Relaxed structures from a DFT study of one HF molecule in borophosphosilicate glass with three B and two P to 14 Si (modelled as Si28B6P4O75)

They can include metastable forms, forms that only their symmetry keeps from distorting, and reference structures, such as a clean host or a free molecule. Many lattices were held, and may come from another functional. Learned potentials proposed many of the starting structures, and made any amorphous part.

A cell of the film with one added HF (6 B, 1 F, 1 H, 75 O, 4 P and 28 Si atoms), relaxed in r2SCAN+rVV10:
115
Lattice="11.787 -0.1262 0.1582 -0.1263 11.8653 0.0899 0.1592 0.0905 11.5547" pbc="T T T"
Si 3.966 11.706 0.216
Si 10.944 9.631 0.251
O 4.95 1.143 0.542
Si 5.156 2.721 0.517
O 9.725 10.65 0.504
O 8.372 0.942 0.785
O 1.61 3.408 0.924
O 8.427 3.279 1.249
Si 5.623 7.286 1.334
O 3.869 10.724 1.486
O 4.609 8.482 1.632
O 11.257 8.81 1.591
B 8.624 1.959 1.651
O 4.973 5.87 1.835
O 0.052 0.183 1.87
O 5.417 3.422 1.984
O 7.056 7.574 1.989
B 4.174 9.632 2.228
P 2.244 3.143 2.335
O 2.983 1.901 2.468
O 3.169 4.435 2.566
P 4.754 4.628 2.753
B 8.117 7.339 2.802
O 8.982 1.75 2.928
B 11.507 8.794 2.908
O 8.556 6.073 3.012
O 1.071 3.351 3.321
O 0.095 7.751 3.319
O 8.759 8.399 3.416
P 11.685 11.469 3.502
O 4.002 9.679 3.593
O 8.34 11.026 3.552
O 10.467 4.375 3.666
O 11.428 9.927 3.722
Si 9.104 0.549 3.997
O 5.181 4.767 4.128
O 1.209 11.845 4.139
O 6.478 9.226 4.198
Si 8.042 9.593 4.246
O 10.694 0.272 4.302
Si 0.075 4.214 4.277
Si 9.342 5.399 4.254
O 0.774 5.625 4.691
Si 5.034 9.541 4.83
Si 11.74 6.913 4.922
O 10.179 6.496 5.133
O 8.272 4.656 5.189
O 8.375 1.041 5.319
Si 1.782 0.042 5.621
O 3.268 0.661 5.717
O 11.501 3.197 5.73
O 5.166 10.901 5.669
O 8.536 9.72 5.785
O 0.453 8.027 5.91
O 4.618 8.382 5.864
O 5.842 1.481 6.141
Si 4.723 0.332 6.344
O 1.565 10.42 6.323
O 0.75 1.024 6.351
Si 7.417 1.44 6.55
Si 7.791 4.437 6.713
Si 0.428 2.541 6.786
O 6.284 4.978 6.919
Si 1.194 8.987 6.976
B 8.496 9.078 6.996
O 7.862 2.878 7.091
O 1.811 3.305 7.109
O 8.478 7.72 7.058
O 2.541 8.244 7.434
Si 4.143 8.191 7.4
O 7.627 0.328 7.695
O 8.781 5.223 7.715
O 4.566 0.05 7.929
O 4.645 6.776 7.926
O 4.026 4.226 8.094
Si 5.229 5.293 8.083
O 8.482 9.78 8.163
O 11.28 2.334 8.263
Si 8.937 6.721 8.264
O 0.218 9.154 8.252
Si 2.442 4.068 8.363
O 4.746 9.336 8.388
O 10.111 11.808 8.392
O 1.734 5.523 8.583
Si 8.574 11.328 8.615
O 10.463 6.938 8.694
Si 11.177 0.977 9.147
Si 4.19 10.7 9.06
O 0.893 0.558 9.221
O 2.588 10.551 9.302
O 5.981 5.248 9.525
O 7.974 6.981 9.548
Si 11.459 7.928 9.483
O 2.203 3.224 9.747
B 1.609 6.105 9.824
O 0.903 7.249 9.992
O 8.223 11.493 10.188
O 8.974 3.555 10.275
Si 1.636 11.459 10.262
H 10.451 4.055 10.376
Si 6.881 6.222 10.434
F 11.339 4.414 10.55
O 4.852 11.047 10.504
O 10.483 1.12 10.602
O 10.64 8.681 10.651
O 2.289 5.559 10.906
Si 2.574 3.977 11.13
O 0.675 10.521 11.127
O 2.777 0.392 11.167
O 6.701 3.003 11.215
Si 9.346 0.16 11.262
O 5.986 7.249 11.289
O 4.142 3.671 11.401
P 8.043 3.774 11.386
O 7.628 5.268 11.571

A cell of the film with one added HF (6 B, 1 F, 1 H, 75 O, 4 P and 28 Si atoms), relaxed in r2SCAN+rVV10:
115
Lattice="11.787 -0.1262 0.1582 -0.1263 11.8653 0.0899 0.1592 0.0905 11.5547" pbc="T T T"
Si 3.953 11.683 0.21
Si 10.948 9.631 0.256
Si 5.172 2.682 0.537
O 9.722 10.639 0.5
O 4.935 1.11 0.573
O 8.369 0.915 0.813
O 1.619 3.455 0.935
O 8.468 3.263 1.204
Si 5.645 7.277 1.327
O 3.831 10.679 1.459
B 8.638 1.958 1.645
O 4.6 8.447 1.622
O 11.269 8.828 1.605
O 4.999 5.848 1.85
O 0.081 0.193 1.878
O 5.414 3.384 2.019
O 7.077 7.556 1.967
B 4.124 9.588 2.209
P 2.237 3.141 2.345
O 2.97 1.895 2.45
O 3.183 4.425 2.607
P 4.758 4.607 2.735
B 8.086 7.315 2.849
O 8.989 1.768 2.931
B 11.511 8.814 2.923
O 8.611 6.064 2.975
O 1.08 3.352 3.339
O 0.084 7.765 3.332
O 8.692 8.376 3.491
O 8.42 11.017 3.539
P 11.702 11.489 3.513
O 3.898 9.627 3.566
O 10.49 4.376 3.659
O 11.44 9.948 3.737
Si 9.123 0.559 3.991
O 5.194 4.748 4.125
O 6.399 9.429 4.06
Si 9.35 5.393 4.242
Si 7.981 9.621 4.238
O 1.222 11.865 4.159
O 10.718 0.312 4.305
Si 0.082 4.228 4.293
H 6.007 5.914 4.52
F 6.522 6.75 4.635
O 0.79 5.639 4.692
Si 4.974 9.582 4.777
Si 11.736 6.919 4.93
O 10.186 6.476 5.145
O 8.3 4.605 5.17
O 8.363 1.022 5.309
O 5.04 10.941 5.622
Si 1.763 0.071 5.65
O 3.222 0.747 5.777
O 11.505 3.226 5.753
O 4.628 8.424 5.837
O 8.376 9.739 5.806
O 0.45 8.04 5.916
O 5.837 1.491 6.14
Si 4.69 0.369 6.348
O 1.567 10.44 6.342
O 0.703 1.033 6.368
Si 7.415 1.433 6.545
Si 7.818 4.418 6.701
Si 0.415 2.555 6.809
O 6.292 4.928 6.894
Si 1.206 8.994 6.977
B 8.461 9.091 7.009
O 7.888 2.861 7.086
O 1.812 3.304 7.124
O 8.529 7.737 7.071
O 2.557 8.243 7.414
Si 4.163 8.203 7.367
O 7.605 0.32 7.693
O 8.791 5.232 7.689
O 4.571 0.059 7.932
O 4.671 6.775 7.863
O 4.031 4.236 8.09
Si 5.249 5.292 8.056
O 8.494 9.792 8.18
O 10.218 -0.014 8.305
O 11.29 2.37 8.301
Si 8.959 6.718 8.263
O 0.236 9.145 8.263
Si 2.454 4.072 8.366
O 4.75 9.338 8.378
O 1.739 5.527 8.596
Si 8.562 11.344 8.621
O 10.489 6.907 8.719
Si 4.19 10.7 9.05
O 0.883 0.567 9.219
Si 11.163 1 9.166
O 2.585 10.556 9.287
O 5.987 5.249 9.499
O 7.986 6.973 9.541
Si 11.47 7.925 9.491
O 2.2 3.25 9.767
B 1.658 6.131 9.829
O 0.918 7.245 10.014
O 8.93 3.487 10.19
Si 1.63 11.461 10.249
O 8.216 11.508 10.195
Si 6.902 6.197 10.425
O 4.848 11.039 10.497
O 10.493 1.113 10.633
O 10.653 8.664 10.665
O 2.332 5.575 10.912
Si 2.616 3.991 11.144
O 0.676 10.52 11.116
O 2.775 0.393 11.153
O 6.697 2.966 11.244
Si 9.342 0.156 11.274
P 8.066 3.731 11.329
O 5.989 7.211 11.284
O 4.165 3.659 11.432
O 7.64 5.228 11.542

A cell of the film with one added HF (6 B, 1 F, 1 H, 75 O, 4 P and 28 Si atoms), relaxed in r2SCAN+rVV10:
115
Lattice="11.787 -0.1262 0.1582 -0.1263 11.8653 0.0899 0.1592 0.0905 11.5547" pbc="T T T"
Si 3.953 11.703 0.195
Si 10.93 9.624 0.257
O 4.901 1.162 0.527
Si 5.194 2.726 0.491
O 9.708 10.635 0.51
O 8.356 0.918 0.799
O 1.666 3.356 0.937
O 8.466 3.266 1.196
Si 5.648 7.3 1.328
O 3.847 10.721 1.465
B 8.616 1.958 1.636
O 4.637 8.498 1.627
O 11.256 8.808 1.599
O 4.993 5.885 1.842
O 0.051 0.191 1.873
O 5.429 3.427 1.966
O 7.08 7.585 1.982
B 4.181 9.645 2.222
P 2.267 3.161 2.369
O 2.991 1.908 2.555
O 3.194 4.438 2.567
P 4.794 4.635 2.745
B 8.133 7.347 2.801
O 8.96 1.767 2.924
B 11.496 8.803 2.917
O 8.576 6.079 2.996
H 4.284 1.179 3.142
O 1.083 3.373 3.327
O 0.093 7.765 3.333
F 5.1 0.768 3.443
O 8.762 8.402 3.433
O 8.337 11.026 3.54
P 11.661 11.48 3.505
O 4 9.688 3.585
O 10.475 4.372 3.667
O 11.399 9.938 3.725
Si 9.073 0.56 3.986
O 5.21 4.754 4.124
O 1.184 11.85 4.149
Si 9.34 5.395 4.246
O 6.473 9.233 4.205
Si 8.036 9.603 4.249
O 10.671 0.292 4.294
Si 0.076 4.226 4.292
O 0.776 5.636 4.699
Si 5.024 9.547 4.829
Si 11.73 6.919 4.93
O 10.175 6.486 5.133
O 8.261 4.652 5.167
O 8.348 1.035 5.316
Si 1.761 0.042 5.631
O 3.246 0.659 5.704
O 11.512 3.206 5.742
O 5.144 10.86 5.733
O 4.596 8.361 5.837
O 8.536 9.735 5.785
O 0.427 8.03 5.927
O 5.819 1.488 6.166
Si 4.706 0.333 6.33
O 1.539 10.421 6.335
O 0.736 1.03 6.364
Si 7.395 1.443 6.548
Si 7.786 4.438 6.696
Si 0.429 2.546 6.803
O 6.281 4.987 6.907
Si 1.182 8.986 6.986
B 8.515 9.094 6.996
O 7.854 2.881 7.076
O 1.818 3.308 7.118
O 8.524 7.736 7.058
O 2.531 8.238 7.429
Si 4.136 8.193 7.38
O 7.609 0.334 7.698
O 8.785 5.231 7.68
O 4.516 0.068 7.922
O 4.633 6.779 7.919
O 4.032 4.23 8.105
Si 5.235 5.302 8.078
O 8.499 9.795 8.163
O 10.222 -0.016 8.296
O 11.3 2.361 8.293
Si 8.95 6.715 8.256
O 0.214 9.143 8.273
Si 2.455 4.063 8.371
O 4.73 9.345 8.365
O 1.734 5.514 8.613
Si 8.565 11.346 8.613
O 10.478 6.904 8.714
Si 4.171 10.707 9.04
O 0.88 0.556 9.219
Si 11.164 0.994 9.163
O 2.572 10.536 9.303
O 5.981 5.254 9.517
O 7.978 6.98 9.53
Si 11.452 7.918 9.497
O 2.199 3.228 9.764
B 1.626 6.109 9.847
O 0.894 7.232 10.021
O 8.974 3.53 10.192
O 8.219 11.494 10.188
Si 1.619 11.45 10.256
Si 6.901 6.21 10.428
O 4.841 11.053 10.483
O 10.487 1.105 10.626
O 10.629 8.658 10.668
O 2.265 5.542 10.944
Si 2.615 3.967 11.142
O 0.657 10.513 11.12
O 2.759 0.386 11.159
O 6.723 2.977 11.198
Si 9.335 0.152 11.271
P 8.086 3.75 11.318
O 6.008 7.24 11.287
O 4.183 3.7 11.387
O 7.647 5.243 11.544

A cell of the film with one added HF (6 B, 1 F, 1 H, 75 O, 4 P and 28 Si atoms), relaxed in r2SCAN+rVV10:
115
Lattice="11.787 -0.1262 0.1582 -0.1263 11.8653 0.0899 0.1592 0.0905 11.5547" pbc="T T T"
Si 10.956 9.575 0.221
Si 3.969 11.643 0.221
Si 5.171 2.651 0.513
O 9.73 10.585 0.467
O 4.948 1.077 0.569
O 8.387 0.863 0.784
O 1.595 3.352 0.866
O 8.493 3.211 1.179
Si 5.653 7.233 1.3
O 3.873 10.658 1.493
B 8.657 1.906 1.615
O 4.626 8.421 1.583
O 11.272 8.759 1.565
O 0.064 0.144 1.851
O 5.001 5.828 1.857
O 5.397 3.37 1.988
O 7.076 7.544 1.961
B 4.195 9.556 2.216
P 2.209 3.096 2.286
O 2.97 1.872 2.444
O 3.134 4.409 2.492
P 4.707 4.571 2.704
B 8.146 7.313 2.766
O 9.007 1.717 2.902
B 11.518 8.75 2.882
O 8.582 6.046 2.972
O 1.036 3.309 3.259
O 0.11 7.709 3.294
O 8.789 8.372 3.376
O 8.351 10.994 3.527
P 11.695 11.426 3.481
O 4.043 9.569 3.584
O 10.442 4.309 3.666
O 11.434 9.884 3.695
Si 9.118 0.517 3.971
O 5.082 4.676 4.112
O 1.218 11.797 4.121
Si 9.34 5.369 4.231
O 6.518 9.174 4.202
Si 8.078 9.559 4.224
O 10.706 0.23 4.283
Si 0.063 4.161 4.256
O 0.768 5.568 4.641
Si 5.068 9.462 4.834
Si 11.756 6.862 4.892
O 10.19 6.458 5.104
O 8.233 4.661 5.15
H 4.18 5.205 5.177
O 8.389 1.014 5.292
O 3.278 0.606 5.694
O 11.532 3.138 5.712
O 5.161 10.833 5.658
Si 1.667 11.852 5.694
F 3.555 5.553 5.847
O 8.597 9.688 5.754
O 0.482 7.962 5.885
O 4.695 8.3 5.881
O 5.846 1.424 6.092
Si 4.732 0.276 6.323
O 0.768 0.969 6.343
O 1.579 10.36 6.296
Si 7.418 1.413 6.513
Si 7.763 4.426 6.678
Si 0.466 2.492 6.772
O 6.252 4.971 6.868
Si 1.226 8.922 6.948
O 7.832 2.864 7.036
O 8.549 7.704 7.048
B 8.552 9.06 6.973
O 1.86 3.249 7.075
Si 4.179 8.13 7.409
O 2.576 8.196 7.416
O 7.636 0.313 7.668
O 8.764 5.2 7.674
O 4.583 0.023 7.915
Si 5.239 5.26 8.085
O 4.691 6.767 8.056
O 8.52 9.773 8.131
O 4.069 4.16 8.182
Si 8.964 6.682 8.247
O 0.242 9.085 8.223
O 11.337 2.32 8.264
Si 2.474 4.025 8.326
O 4.761 9.315 8.367
O 10.124 11.818 8.366
O 1.753 5.477 8.556
Si 8.592 11.322 8.585
O 10.5 6.849 8.689
Si 4.204 10.67 9.044
Si 11.196 0.962 9.144
O 0.909 0.524 9.213
O 2.601 10.521 9.282
O 6.067 5.157 9.485
O 8.007 6.955 9.53
Si 11.484 7.868 9.456
O 2.171 3.189 9.716
B 1.667 6.071 9.791
O 0.93 7.19 9.981
O 8.937 3.415 10.163
Si 1.647 11.417 10.248
O 8.239 11.468 10.159
Si 6.939 6.142 10.405
O 4.856 11.006 10.498
O 10.515 1.068 10.607
O 10.664 8.614 10.625
O 2.325 5.506 10.879
Si 2.601 3.917 11.091
O 0.686 10.467 11.099
Si 9.362 0.111 11.242
O 2.782 0.336 11.173
O 6.704 2.939 11.237
P 8.085 3.681 11.306
O 6.012 7.144 11.267
O 4.153 3.595 11.386
O 7.697 5.189 11.524

A cell of the film with one added HF (6 B, 1 F, 1 H, 75 O, 4 P and 28 Si atoms), relaxed in r2SCAN+rVV10:
115
Lattice="11.787 -0.1262 0.1582 -0.1263 11.8653 0.0899 0.1592 0.0905 11.5547" pbc="T T T"
Si 3.953 11.73 0.236
Si 5.167 2.74 0.35
Si 10.934 9.646 0.297
O 4.925 1.179 0.541
O 9.716 10.657 0.565
O 8.344 0.915 0.821
O 1.611 3.413 0.848
O 8.372 3.247 1.233
Si 5.649 7.311 1.445
O 3.862 10.767 1.521
O 11.263 8.799 1.62
B 8.596 1.949 1.67
O 5.411 3.664 1.677
O 4.663 8.548 1.657
O 0.059 0.164 1.894
O 7.142 7.675 1.91
P 2.222 3.234 2.282
O 5.082 6.039 2.332
B 4.202 9.686 2.261
O 3.152 4.56 2.408
O 2.994 2.027 2.507
P 4.728 4.583 2.722
B 8.142 7.414 2.796
O 9.05 1.761 2.925
B 11.495 8.783 2.941
O 8.497 6.132 3.06
O 1.033 3.49 3.228
O 0.061 7.732 3.357
O 8.788 8.458 3.425
F 6.277 1.867 3.53
P 11.676 11.459 3.527
O 4.037 9.728 3.626
O 8.288 11.065 3.598
O 10.408 4.432 3.686
O 11.427 9.914 3.753
H 5.823 2.645 3.865
Si 9.092 0.582 4.019
O 5.074 4.173 4.082
O 1.208 11.834 4.158
O 10.682 0.251 4.323
Si 0.021 4.231 4.268
Si 9.286 5.446 4.296
O 6.492 9.174 4.257
Si 8.044 9.621 4.279
O 0.708 5.62 4.767
Si 5.052 9.552 4.871
Si 11.693 6.919 4.971
O 8.214 4.699 5.224
O 10.125 6.532 5.185
O 8.415 1.079 5.37
O 3.289 0.625 5.717
O 11.463 3.116 5.652
O 5.229 10.9 5.721
Si 1.669 11.89 5.725
O 8.552 9.74 5.814
O 0.426 8.032 5.949
O 4.566 8.403 5.889
O 5.838 1.499 6.218
Si 4.74 0.328 6.374
O 0.77 1.005 6.373
O 1.564 10.408 6.352
Si 7.424 1.459 6.581
Si 0.391 2.52 6.749
Si 7.728 4.457 6.745
O 6.194 4.95 6.899
O 1.746 3.359 7.021
Si 1.169 8.988 7.014
B 8.46 9.102 7.022
O 7.85 2.904 7.121
O 8.364 7.746 7.092
Si 4.112 8.201 7.431
O 2.509 8.24 7.49
O 7.628 0.346 7.73
O 8.658 5.272 7.776
O 4.615 6.781 7.94
O 4.542 0.043 7.955
O 3.937 4.249 8.089
Si 5.168 5.285 8.085
O 8.478 9.796 8.192
O 10.234 -0.043 8.319
O 11.278 2.335 8.252
Si 2.349 4.099 8.296
Si 8.806 6.771 8.323
O 0.178 9.155 8.281
O 4.724 9.333 8.425
O 1.637 5.555 8.532
Si 8.574 11.344 8.644
O 10.338 6.987 8.749
Si 4.17 10.702 9.092
O 0.885 0.567 9.237
Si 11.167 0.992 9.168
O 2.569 10.547 9.336
O 5.925 5.212 9.518
Si 11.382 7.949 9.508
O 7.824 7.036 9.597
O 2.041 3.254 9.67
B 1.57 6.127 9.782
O 0.808 7.22 10.008
O 8.231 11.485 10.219
O 9.049 3.486 10.258
Si 1.618 11.468 10.286
Si 6.805 6.16 10.476
O 4.835 11.053 10.532
O 10.492 1.1 10.635
O 10.607 8.705 10.696
O 2.276 5.555 10.835
Si 2.552 3.96 11.033
O 6.724 2.948 11.085
O 2.761 0.408 11.185
O 4.109 3.588 11.181
O 0.661 10.53 11.154
Si 9.341 0.159 11.301
P 8.084 3.71 11.317
O 5.841 7.041 11.426
O 7.642 5.204 11.521
